Crystal record: LiNbSO6 (R3)

LiNbSO6 was derived from LiNbTeO6 (R3; itself a constructed crystal) by replacing Te by S.

Structure relaxed by r2SCAN in the program VASP. Also run on that structure: the hybrid HSE06 (VASP).

Computing times, on virtual CPUs of a shared Intel Xeon server
Method | k-points | One run
r2SCAN (VASP) | 6×6×6 | not given
GLLB-SC (GPAW) | 6×6×6 | 1.8 min on 2 CPUs
TASK (VASP) | 6×6×6 | not given
DD-RSH-CAM (VASP) | 4×4×4 | not given
HSE06 (VASP) | 4×4×4 | not given
PBEsol+DMFT (w2dynamics) | 10×10×10 | not given
One run is the wall time to compute the 9-atom cell from scratch, at fixed geometry with those k-points, plus any analysis of its bands, orbitals and charges, which differs between methods. One run of DD-RSH-CAM (VASP) leaves out the run for its permittivity. DMFT's k-points and times are for primitive cells, which can have fewer atoms, and one run covers its bands and all the iterations of its loop.

The formation energy's elemental references include the S8 molecule. For the thermal conductivity, force constants were fitted to randomly displaced supercells, with k-meshes of their own, for the phonons' Boltzmann equation with three-phonon, four-phonon and isotope scattering. The crystal is perfect, ordered and at its 0 K volume, and conduction and scattering by electrons are left out. With r2SCAN or PBEsol, half of about 90 measured crystals came within a fifth and nine in ten within a factor of 2, not counting the softest and most anharmonic, for which no value is given. Heat that tunnels between modes is added, by Wigner's formula. Where no program gave Born charges under r2SCAN, PBEsol's were used, which in eleven tests changed a value by up to 4%. Where vibrations are sensitive to thermal motion, as here, PBEsol has typically come out a sixth too low. A learned potential lacks long-range dipole forces, and is typically 10 to 25% from DFT.

The crystal is trigonal, R3 (No. 146, hexagonal axes), with a = 4.891 Å, c = 12.381 Å. Its sites are Li 3a (0, 0, 0.0031); O 9b (0.3691, 0.0947, 0.1912), 9b (0.6196, 0.0353, 0.0363); Nb 3a (0, 0, 0.2741); S 3a (0, 0, 0.7754).

At 0 K, PBEsol in the program VASP finds no imaginary vibration at the zone centre.

Property | r2SCAN | HSE06
Band gap (eV) | 2.70 | 3.83
Formation energy (eV/atom) | −1.828 | n/a
Volume per atom (Å³) | 9.50 | n/a
Mean lattice thermal conductivity at 300 K (W/(m K)) | 6.47 | n/a

In r2SCAN the gap is indirect; the valence edge is mainly O p; the conduction edge is mainly Nb d and O p. The machine-learned potential PET-OMat-S disagrees on the mean lattice thermal conductivity at 300 K, giving 4.21 W/(m K). Dynamical mean-field theory (PBEsol+DMFT in w2dynamics; U = 3.1 eV and J = 0.48 eV on Nb d; a static U of 8 eV on O p and 3 eV on S p) describes the paramagnet at 600 K. Such results depend on U and J, and a gap is typically 0.6 eV off. The paramagnet is an insulator, whose states are 2% Nb d just below the gap and 73% just above. It has a gap of about 3.9 eV and no large unscreened d moment.